Relaxed structures from a DFT study of BuOH adsorbed on β-Si3N4(0001) with 6.0 F and 6.0 NH per nm²

They can include metastable forms and reference structures, such as a clean host or a free molecule. Learned potentials proposed many of the starting structures, and made any amorphous part.

A slab (C4F9H37N60OSi45), relaxed in r2SCAN+rVV10 with the first 60 atoms held:
156
Lattice="13.1581 0 0 -6.5791 11.3953 0 0 0 29" pbc="T T F"
H 10.907 0.976 5
H 6.859 1.361 5
H 1.971 1.461 5
H 4.328 4.775 5
H 0.28 5.159 5
H 8.55 5.26 5
H -2.251 8.573 5
H 6.859 8.957 5
H 1.971 9.058 5
H 4.546 1.866 5.36
H -0.657 2.727 5.36
H 9.268 3.005 5.359
H -2.033 5.664 5.36
H 5.922 6.525 5.36
H 2.689 6.803 5.359
H 4.546 9.463 5.36
H -0.657 10.323 5.36
H -3.89 10.602 5.359
N 8.772 0 6.197
Si 10.487 0.212 6.197
Si 7.731 1.379 6.197
Si 1.52 2.207 6.197
N -0.203 2.392 6.197
N 4.609 2.426 6.197
N 8.752 2.779 6.197
N 2.193 3.798 6.197
Si 3.908 4.011 6.197
Si 1.152 5.177 6.197
Si 8.099 6.006 6.197
N -1.97 6.225 6.197
N 6.376 6.191 6.197
N 2.173 6.577 6.197
N -4.386 7.597 6.197
Si -2.672 7.809 6.197
Si 7.731 8.975 6.197
Si 1.52 9.804 6.197
N -0.203 9.989 6.197
N 4.609 10.023 6.197
N -4.406 10.375 6.197
N 4.386 0 7.649
N 10.985 1.02 7.649
N 1.97 1.372 7.649
N 6.782 1.406 7.649
Si 5.059 1.591 7.649
Si -1.152 2.42 7.649
Si 9.251 3.586 7.649
N -2.193 3.799 7.649
N 4.406 4.818 7.649
N 0.203 5.205 7.649
N 8.549 5.171 7.649
Si -1.52 5.389 7.649
Si 5.427 6.218 7.649
Si 2.672 7.384 7.649
N 4.386 7.597 7.649
N -2.173 8.617 7.649
N 1.97 8.969 7.649
N 6.782 9.003 7.649
Si 5.059 9.188 7.649
Si -1.152 10.017 7.649
Si -3.908 11.183 7.649
N 8.771 -0.001 9.104
Si 10.487 0.2 9.092
Si 7.737 1.385 9.093
Si 1.51 2.209 9.092
N -0.218 2.385 9.102
N 4.621 2.416 9.104
N 8.753 2.794 9.102
N 2.194 3.797 9.105
Si 3.911 4 9.093
Si 1.162 5.184 9.091
Si 8.088 6.012 9.092
N -1.96 6.213 9.101
N 6.36 6.188 9.105
N 2.178 6.593 9.106
N -4.386 7.599 9.107
Si -2.668 7.799 9.093
Si 7.74 8.987 9.095
Si 1.507 9.807 9.094
N -0.219 9.982 9.103
N 4.622 10.011 9.106
N -4.404 10.394 9.102
N 10.948 1.024 10.536
N 1.985 1.394 10.543
N 6.794 1.377 10.539
N 4.374 4.823 10.54
N 0.215 5.17 10.534
N 8.57 5.199 10.537
N -2.197 8.615 10.54
N 1.981 8.996 10.544
N 6.801 8.985 10.546
Si 5.076 1.585 10.569
Si -1.171 2.404 10.562
Si 9.241 3.604 10.566
Si -1.502 5.378 10.56
Si 5.416 6.205 10.572
Si 2.664 7.406 10.573
Si 5.082 9.188 10.575
Si -1.163 10.004 10.57
Si -3.911 11.195 10.573
N 4.386 -0.001 10.652
N 10.961 3.794 10.656
N 4.387 7.6 10.675
N -0.155 2.368 11.937
N 4.603 2.484 11.95
N 8.694 2.747 11.943
N 6.439 6.157 11.946
N -1.974 6.272 11.936
N 2.109 6.546 11.947
N 4.611 10.097 11.949
Si 10.462 0.229 11.983
Si 7.729 1.357 11.983
Si 1.528 2.232 11.971
Si 3.889 4.018 11.983
Si 1.148 5.154 11.978
Si 8.126 6.02 11.983
Si -2.68 7.806 11.979
Si 7.748 8.959 11.986
Si 1.531 9.822 11.988
N -0.154 9.979 11.954
N -4.427 10.334 11.958
N 8.77 0.003 12.138
N 2.193 3.802 12.128
N -4.377 7.597 12.142
H 4.669 1.952 12.812
H -0.622 2.604 12.803
H 9.128 3.038 12.809
H -1.938 5.753 12.804
H 5.975 6.41 12.81
H 2.543 6.833 12.814
H 4.63 9.57 12.814
H -0.625 10.324 12.785
H -3.816 10.495 12.765
F 10.927 1.071 13.256
F 1.964 1.442 13.291
F 6.783 1.351 13.264
F 4.347 4.856 13.26
F 0.193 5.129 13.256
F 8.619 5.197 13.258
F -2.183 8.593 13.267
F 6.781 8.931 13.258
F 2.034 9 13.259
H 3.314 0.542 14.249
O -2.575 11.271 14.163
H -5.196 11.077 14.985
H -3.817 9.027 15.133
H -1.562 9.971 15.339
C -2.425 10.63 15.439
C -3.654 9.839 15.849
H 6.856 9.018 15.892
C -4.921 10.681 15.968
H -2.187 11.387 16.197
C 7.064 9.885 16.523
H 1.855 0.153 16.611
H 6.157 10.49 16.568
H -3.439 9.366 16.814
H 7.277 9.522 17.531

A slab (C4F9H37N60OSi45), relaxed in r2SCAN+rVV10 with the first 60 atoms held:
156
Lattice="13.1581 0 0 -6.5791 11.3953 0 0 0 29" pbc="T T F"
H 10.907 0.976 5
H 6.859 1.361 5
H 1.971 1.461 5
H 4.328 4.775 5
H 0.28 5.159 5
H 8.55 5.26 5
H -2.251 8.573 5
H 6.859 8.957 5
H 1.971 9.058 5
H 4.546 1.866 5.36
H -0.657 2.727 5.36
H 9.268 3.005 5.359
H -2.033 5.664 5.36
H 5.922 6.525 5.36
H 2.689 6.803 5.359
H 4.546 9.463 5.36
H -0.657 10.323 5.36
H -3.89 10.602 5.359
N 8.772 0 6.197
Si 10.487 0.212 6.197
Si 7.731 1.379 6.197
Si 1.52 2.207 6.197
N -0.203 2.392 6.197
N 4.609 2.426 6.197
N 8.752 2.779 6.197
N 2.193 3.798 6.197
Si 3.908 4.011 6.197
Si 1.152 5.177 6.197
Si 8.099 6.006 6.197
N -1.97 6.225 6.197
N 6.376 6.191 6.197
N 2.173 6.577 6.197
N -4.386 7.597 6.197
Si -2.672 7.809 6.197
Si 7.731 8.975 6.197
Si 1.52 9.804 6.197
N -0.203 9.989 6.197
N 4.609 10.023 6.197
N -4.406 10.375 6.197
N 4.386 0 7.649
N 10.985 1.02 7.649
N 1.97 1.372 7.649
N 6.782 1.406 7.649
Si 5.059 1.591 7.649
Si -1.152 2.42 7.649
Si 9.251 3.586 7.649
N -2.193 3.799 7.649
N 4.406 4.818 7.649
N 0.203 5.205 7.649
N 8.549 5.171 7.649
Si -1.52 5.389 7.649
Si 5.427 6.218 7.649
Si 2.672 7.384 7.649
N 4.386 7.597 7.649
N -2.173 8.617 7.649
N 1.97 8.969 7.649
N 6.782 9.003 7.649
Si 5.059 9.188 7.649
Si -1.152 10.017 7.649
Si -3.908 11.183 7.649
N 8.77 -0.001 9.107
Si 10.487 0.201 9.093
Si 7.738 1.387 9.093
Si 1.511 2.21 9.093
N -0.217 2.385 9.103
N 4.623 2.416 9.103
N 8.757 2.794 9.101
N 2.194 3.798 9.104
Si 3.911 3.998 9.094
Si 1.163 5.184 9.092
Si 8.088 6.012 9.091
N -1.957 6.216 9.102
N 6.359 6.186 9.106
N 2.178 6.594 9.106
N -4.385 7.599 9.105
Si -2.668 7.8 9.093
Si 7.738 8.984 9.094
Si 1.505 9.806 9.095
N -0.221 9.982 9.103
N 4.619 10.011 9.105
N -4.403 10.391 9.104
N 10.949 1.024 10.537
N 1.989 1.397 10.539
N 6.795 1.387 10.539
N 4.377 4.815 10.544
N 0.218 5.17 10.536
N 8.573 5.198 10.534
N -2.199 8.619 10.543
N 1.977 8.995 10.546
N 6.795 8.975 10.541
Si 5.075 1.588 10.57
Si -1.163 2.402 10.566
Si 9.251 3.607 10.561
Si -1.497 5.381 10.562
Si 5.413 6.201 10.573
Si 2.66 7.404 10.575
Si 5.077 9.185 10.573
Si -1.161 10.008 10.573
Si -3.911 11.2 10.569
N 4.386 0.001 10.652
N -2.188 3.797 10.656
N 4.383 7.596 10.675
N -0.148 2.357 11.943
N 8.713 2.752 11.936
N 6.435 6.15 11.947
N -1.974 6.278 11.937
N 2.108 6.542 11.949
N 4.606 10.095 11.947
Si 10.46 0.229 11.983
Si 7.737 1.373 11.979
Si 1.538 2.217 11.984
N 4.592 2.474 11.953
Si 3.886 4.012 11.988
Si 1.149 5.147 11.982
Si 8.121 6.015 11.979
Si -2.696 7.804 11.971
Si 7.735 8.957 11.984
Si 1.525 9.828 11.985
N -0.157 9.992 11.958
N -4.452 10.342 11.951
N 8.767 0.009 12.142
N 2.191 3.796 12.138
N 8.77 7.596 12.129
H 4.524 1.893 12.784
H -0.617 2.586 12.81
H 9.145 3.042 12.804
H -1.945 5.756 12.803
H 5.969 6.383 12.815
H 2.551 6.824 12.815
H 4.619 9.566 12.811
H -0.601 10.441 12.764
H -4.017 10.662 12.811
F 10.926 1.068 13.258
F 2.018 1.401 13.264
F 6.806 1.41 13.266
F 4.347 4.858 13.26
F 0.188 5.129 13.256
F 8.62 5.2 13.256
F -2.229 8.575 13.291
F 6.78 8.934 13.261
F 2.033 9.004 13.258
H -2.131 10.194 14.249
O -1.912 11.128 14.152
H -0.432 8.985 15.016
H 0.647 11.216 15.142
H 5.263 1.285 15.305
C 5.134 0.209 15.424
H 1.908 9.085 15.905
C -0.143 10.954 15.854
C -0.225 9.437 15.992
H 4.357 0.042 16.18
C 1.06 8.839 16.548
H 0.998 7.752 16.615
H -1.069 9.174 16.643
H 0.146 11.393 16.816
H 1.273 9.227 17.547

A slab (C4F9H37N60OSi45), relaxed in r2SCAN+rVV10 with the first 60 atoms held:
156
Lattice="13.1581 0 0 -6.5791 11.3953 0 0 0 29" pbc="T T F"
H 10.907 0.976 5
H 6.859 1.361 5
H 1.971 1.461 5
H 4.328 4.775 5
H 0.28 5.159 5
H 8.55 5.26 5
H -2.251 8.573 5
H 6.859 8.957 5
H 1.971 9.058 5
H 4.546 1.866 5.36
H -0.657 2.727 5.36
H 9.268 3.005 5.359
H -2.033 5.664 5.36
H 5.922 6.525 5.36
H 2.689 6.803 5.359
H 4.546 9.463 5.36
H -0.657 10.323 5.36
H -3.89 10.602 5.359
N 8.772 0 6.197
Si 10.487 0.212 6.197
Si 7.731 1.379 6.197
Si 1.52 2.207 6.197
N -0.203 2.392 6.197
N 4.609 2.426 6.197
N 8.752 2.779 6.197
N 2.193 3.798 6.197
Si 3.908 4.011 6.197
Si 1.152 5.177 6.197
Si 8.099 6.006 6.197
N -1.97 6.225 6.197
N 6.376 6.191 6.197
N 2.173 6.577 6.197
N -4.386 7.597 6.197
Si -2.672 7.809 6.197
Si 7.731 8.975 6.197
Si 1.52 9.804 6.197
N -0.203 9.989 6.197
N 4.609 10.023 6.197
N -4.406 10.375 6.197
N 4.386 0 7.649
N 10.985 1.02 7.649
N 1.97 1.372 7.649
N 6.782 1.406 7.649
Si 5.059 1.591 7.649
Si -1.152 2.42 7.649
Si 9.251 3.586 7.649
N -2.193 3.799 7.649
N 4.406 4.818 7.649
N 0.203 5.205 7.649
N 8.549 5.171 7.649
Si -1.52 5.389 7.649
Si 5.427 6.218 7.649
Si 2.672 7.384 7.649
N 4.386 7.597 7.649
N -2.173 8.617 7.649
N 1.97 8.969 7.649
N 6.782 9.003 7.649
Si 5.059 9.188 7.649
Si -1.152 10.017 7.649
Si -3.908 11.183 7.649
Si 10.487 0.199 9.092
Si 7.737 1.385 9.094
Si 1.514 2.209 9.094
N -0.215 2.38 9.103
N 4.619 2.417 9.109
N 8.753 2.793 9.101
N 2.194 3.798 9.1
Si 3.91 4.005 9.091
Si 1.162 5.184 9.089
Si 8.089 6.012 9.092
N -1.959 6.213 9.101
N 6.36 6.188 9.104
N 2.176 6.595 9.106
N -4.384 7.598 9.106
Si -2.667 7.799 9.095
Si 7.74 8.984 9.094
Si 1.506 9.805 9.096
N -0.22 9.982 9.104
N 4.622 10.012 9.106
N -4.405 10.393 9.101
N 2.19 11.394 9.108
N 10.949 1.021 10.537
N 2.005 1.4 10.543
N 6.797 1.379 10.548
N 4.357 4.843 10.532
N 0.216 5.165 10.531
N 8.57 5.195 10.535
N -2.196 8.613 10.545
N 1.979 8.994 10.547
N 6.801 8.979 10.543
Si 5.077 1.583 10.571
Si -1.165 2.4 10.563
Si 9.248 3.605 10.561
Si -1.5 5.375 10.559
Si 5.415 6.211 10.569
Si 2.664 7.404 10.574
Si 5.085 9.189 10.574
Si -1.162 10 10.574
Si -3.911 11.192 10.569
N -2.192 11.393 10.645
N 10.966 3.791 10.65
N 4.387 7.604 10.675
N -0.149 2.359 11.938
N 8.71 2.744 11.938
N 6.438 6.151 11.943
N -1.976 6.263 11.934
N 2.111 6.537 11.945
Si 10.469 0.224 11.985
Si 7.755 1.351 11.977
Si 1.534 2.212 11.986
N 4.628 2.493 11.967
Si 3.884 4.026 11.972
Si 1.151 5.143 11.973
Si 8.127 6.018 11.982
Si -2.679 7.8 11.986
Si 7.747 8.956 11.986
Si 1.523 9.816 11.993
N -0.157 9.984 11.959
N 4.619 10.095 11.951
N -4.435 10.335 11.951
N 2.197 3.79 12.116
N -4.377 7.594 12.137
N 2.198 11.389 12.145
H 5.236 2.325 12.761
H -0.621 2.565 12.809
H 9.156 3.027 12.802
H -1.922 5.75 12.805
H 5.979 6.427 12.803
H 2.521 6.841 12.819
H 4.643 9.568 12.815
H -0.651 10.315 12.79
H -3.853 10.537 12.77
F 10.928 1.071 13.256
F 1.977 1.416 13.289
F 6.814 1.39 13.273
F 4.369 4.834 13.257
F 0.201 5.116 13.253
F 8.614 5.191 13.256
F -2.179 8.558 13.284
F 6.774 8.918 13.251
F 2.032 8.991 13.26
H 4.133 0.74 13.374
O -2.287 11.294 13.821
H -4.119 9.604 14.659
C 4.265 0.142 15.238
H 5.211 0.604 15.541
H 3.448 0.835 15.47
H -1.754 9.515 15.61
C -3.905 9.623 15.729
H -3.325 7.541 15.8
C -2.52 10.219 15.951
H 8.118 7.812 16.116
H -4.659 10.28 16.178
C -4.039 8.213 16.284
H -2.35 10.376 17.021
H -3.843 8.189 17.358

A slab (C4F9H37N60OSi45), relaxed in r2SCAN+rVV10 with the first 60 atoms held:
156
Lattice="13.1581 0 0 -6.5791 11.3953 0 0 0 29" pbc="T T F"
H 10.907 0.976 5
H 6.859 1.361 5
H 1.971 1.461 5
H 4.328 4.775 5
H 0.28 5.159 5
H 8.55 5.26 5
H -2.251 8.573 5
H 6.859 8.957 5
H 1.971 9.058 5
H 4.546 1.866 5.36
H -0.657 2.727 5.36
H 9.268 3.005 5.359
H -2.033 5.664 5.36
H 5.922 6.525 5.36
H 2.689 6.803 5.359
H 4.546 9.463 5.36
H -0.657 10.323 5.36
H -3.89 10.602 5.359
N 8.772 0 6.197
Si 10.487 0.212 6.197
Si 7.731 1.379 6.197
Si 1.52 2.207 6.197
N -0.203 2.392 6.197
N 4.609 2.426 6.197
N 8.752 2.779 6.197
N 2.193 3.798 6.197
Si 3.908 4.011 6.197
Si 1.152 5.177 6.197
Si 8.099 6.006 6.197
N -1.97 6.225 6.197
N 6.376 6.191 6.197
N 2.173 6.577 6.197
N -4.386 7.597 6.197
Si -2.672 7.809 6.197
Si 7.731 8.975 6.197
Si 1.52 9.804 6.197
N -0.203 9.989 6.197
N 4.609 10.023 6.197
N -4.406 10.375 6.197
N 4.386 0 7.649
N 10.985 1.02 7.649
N 1.97 1.372 7.649
N 6.782 1.406 7.649
Si 5.059 1.591 7.649
Si -1.152 2.42 7.649
Si 9.251 3.586 7.649
N -2.193 3.799 7.649
N 4.406 4.818 7.649
N 0.203 5.205 7.649
N 8.549 5.171 7.649
Si -1.52 5.389 7.649
Si 5.427 6.218 7.649
Si 2.672 7.384 7.649
N 4.386 7.597 7.649
N -2.173 8.617 7.649
N 1.97 8.969 7.649
N 6.782 9.003 7.649
Si 5.059 9.188 7.649
Si -1.152 10.017 7.649
Si -3.908 11.183 7.649
N 8.774 -0.001 9.106
Si 10.492 0.2 9.094
Si 7.742 1.385 9.092
Si 1.508 2.213 9.091
N -0.22 2.388 9.106
N 4.622 2.417 9.102
N 8.758 2.795 9.106
N 2.192 3.8 9.104
Si 3.909 4.001 9.093
Si 1.159 5.186 9.094
Si 8.086 6.008 9.095
N -1.959 6.212 9.106
N 6.36 6.185 9.103
N 2.174 6.593 9.102
N 8.769 7.597 9.107
Si -2.671 7.797 9.092
Si 7.737 8.984 9.094
Si 1.51 9.806 9.094
N -0.218 9.982 9.103
N 4.624 10.013 9.101
N -4.403 10.391 9.102
N 10.962 1.012 10.546
N 1.994 1.401 10.535
N 6.797 1.373 10.536
N 4.375 4.822 10.538
N 0.218 5.182 10.544
N 8.561 5.197 10.545
N -2.21 8.622 10.537
N 1.983 8.991 10.54
N 6.793 8.986 10.545
Si 5.081 1.587 10.564
Si -1.164 2.402 10.574
Si 9.241 3.606 10.574
Si -1.5 5.387 10.573
Si 5.414 6.206 10.569
Si 2.666 7.4 10.567
N 4.384 7.597 10.646
Si 5.071 9.183 10.569
Si -1.166 10.001 10.565
Si -3.907 11.206 10.56
N 4.39 0.001 10.657
N -2.193 3.797 10.675
N -0.14 2.354 11.947
N 4.608 2.486 11.939
N 8.69 2.742 11.948
N -1.972 6.296 11.947
N -0.153 9.955 11.944
N -4.445 10.347 11.936
Si 10.462 0.211 11.986
Si 7.728 1.349 11.982
Si 1.547 2.22 11.98
Si 3.89 4.017 11.979
Si 1.161 5.158 11.986
Si 8.101 6.023 11.987
N 6.419 6.176 11.953
N 2.137 6.54 11.95
Si -2.698 7.824 11.982
Si 7.744 8.966 11.977
Si 1.532 9.811 11.984
N 4.578 10.062 11.954
N 2.195 3.798 12.134
N 8.766 7.6 12.138
N 2.188 11.39 12.139
H 4.387 9.448 12.743
H 4.645 1.967 12.806
H -0.606 2.596 12.813
H 9.14 3.019 12.812
H -1.952 5.77 12.812
H 5.919 6.469 12.793
H 2.668 6.785 12.781
H -0.622 10.19 12.809
H -4.01 10.637 12.803
F 10.924 1.059 13.257
F 6.768 1.332 13.257
F 2.043 1.399 13.256
F 4.357 4.82 13.27
F 0.2 5.135 13.26
F 8.606 5.204 13.262
F -2.237 8.663 13.258
F 2.008 9 13.269
F 6.841 9.014 13.297
O 4.655 7.608 14.037
H 5.394 8.204 14.206
H 6.518 5.907 14.928
H 3.474 6.349 15.097
C 4.102 7.219 15.303
H 3.459 8.022 15.682
H 5.437 4.813 15.752
C 6.062 5.699 15.9
C 5.179 6.87 16.313
H 5.801 7.759 16.489
H 7.78 4.569 16.594
C 7.158 5.407 16.914
H 7.81 6.273 17.046
H 4.693 6.65 17.27
H 6.737 5.158 17.891
